Relaxed point defects in TiN4Be4 (P2/c)

Each is one defect in a periodic cell, named by the atoms that it adds and removes. Nearby atoms may have rearranged, and its site needn't be the most stable one. Unless it was free, the lattice is the bulk crystal's, which may come from another functional.

One N vacancy (Be48N47Ti12, net moment 1 μB), relaxed in r2SCAN:
107
Lattice="-4.9604 5.7642 -5.0101 -4.9604 -5.7642 -5.0101 5.0675 0 19.9842" pbc="T T T"
Be -8.093 -0.744 -7.946
N -8.571 0.703 -7.135
N -6.228 3.674 -5.551
N -6.328 -2.08 -5.482
Be -8.144 0.78 -5.467
N -6.3 0.724 -5.401
Be -6.857 2.387 -4.726
Be -6.756 -0.728 -4.592
Ti -5.047 1.033 -3.886
Ti -4.919 -4.875 -3.751
Be -3.076 -3.619 -2.959
Be -3.113 -0.721 -2.981
N -6.379 2.144 -3.043
N -6.203 -0.627 -2.91
Be -3.196 2.224 -2.861
Be -6.801 0.801 -2.153
N -3.582 0.672 -2.105
N -3.542 3.658 -2.03
Ti -4.998 -0.56 -1.355
N -5.911 -2.103 -0.46
N -6.214 0.707 -0.438
Be -3.083 0.727 -0.397
N -1.315 0.673 -0.382
Be -3.167 3.539 -0.359
Be -4.338 -2.251 0.193
Be -6.645 -0.807 0.412
Be -1.817 -0.824 0.38
N -3.638 -0.694 0.4
Be -1.666 2.247 0.359
N -3.6 5.079 0.379
N -3.624 -3.665 0.491
N -3.498 2.103 0.483
Ti -4.847 0.955 1.273
N -1.31 2.1 2.035
Be -3.263 -3.546 2.147
N -6.184 -0.684 2.09
Be -3.098 -0.736 2.054
N -1.295 -0.696 2.105
Be -3.138 4.96 2.073
Be -3.117 2.269 2.159
Be -1.736 -2.222 2.834
N -3.566 0.692 2.876
Be -1.74 0.743 2.926
N -3.536 -2.095 2.956
Be -1.61 3.508 2.952
N -3.379 3.645 3.018
Ti -4.892 -0.883 3.731
Ti 0.028 -0.948 3.731
N -1.347 -2.113 4.499
Be -3.096 0.75 4.545
Be -3.193 -2.259 4.627
N -1.275 0.671 4.598
Be -3.473 3.474 4.649
Be -1.673 2.255 5.324
Be -1.682 -3.526 5.362
Be -1.772 -0.769 5.401
N -3.567 -0.691 5.36
N -3.476 -3.696 5.452
N -3.46 2.091 5.46
Ti -0.038 0.809 6.237
Ti -4.896 0.885 6.244
N -1.302 -3.66 7.014
Be -3.086 -0.756 7.037
N -1.304 2.104 6.998
Be -3.179 -3.53 7.139
N -1.254 -0.671 7.067
Be -3.149 2.234 7.119
Be -1.634 -2.219 7.841
N -3.529 0.702 7.846
Be -1.64 3.527 7.842
Be -1.714 -5.006 7.913
N -3.449 -2.09 7.946
N 1.388 0.664 7.898
Be -1.763 0.76 7.899
Ti 0.021 -0.759 8.791
N -1.261 -2.08 9.511
Be -3.063 0.759 9.526
N -1.289 3.669 9.501
N -1.219 -5.077 9.593
Be -3.16 -2.218 9.612
N -1.262 0.706 9.564
Be 1.909 0.719 9.564
Be -1.63 -3.512 10.325
Be -1.56 2.232 10.324
N -3.504 -0.672 10.37
Be -1.732 -0.745 10.414
N 1.489 -0.734 10.396
Ti 0.135 0.792 11.176
N -1.266 -3.662 12.002
N -1.285 2.093 11.981
N -1.199 -0.68 12.086
Be 1.932 -0.748 12.062
Be -1.597 -2.217 12.835
Be -1.507 3.515 12.797
N 1.439 0.669 12.891
Be -1.641 0.762 12.916
N 1.504 -2.101 12.969
Ti 0.17 -0.904 13.737
Ti 0.082 4.888 13.718
Be 1.918 0.755 14.546
Be 1.854 -2.245 14.643
N 1.476 -3.662 15.449
N 1.441 -0.683 15.366
Be 3.259 -0.749 15.412
N 1.525 2.108 15.456
N 3.733 -0.685 17.087
Be 3.272 0.755 17.935
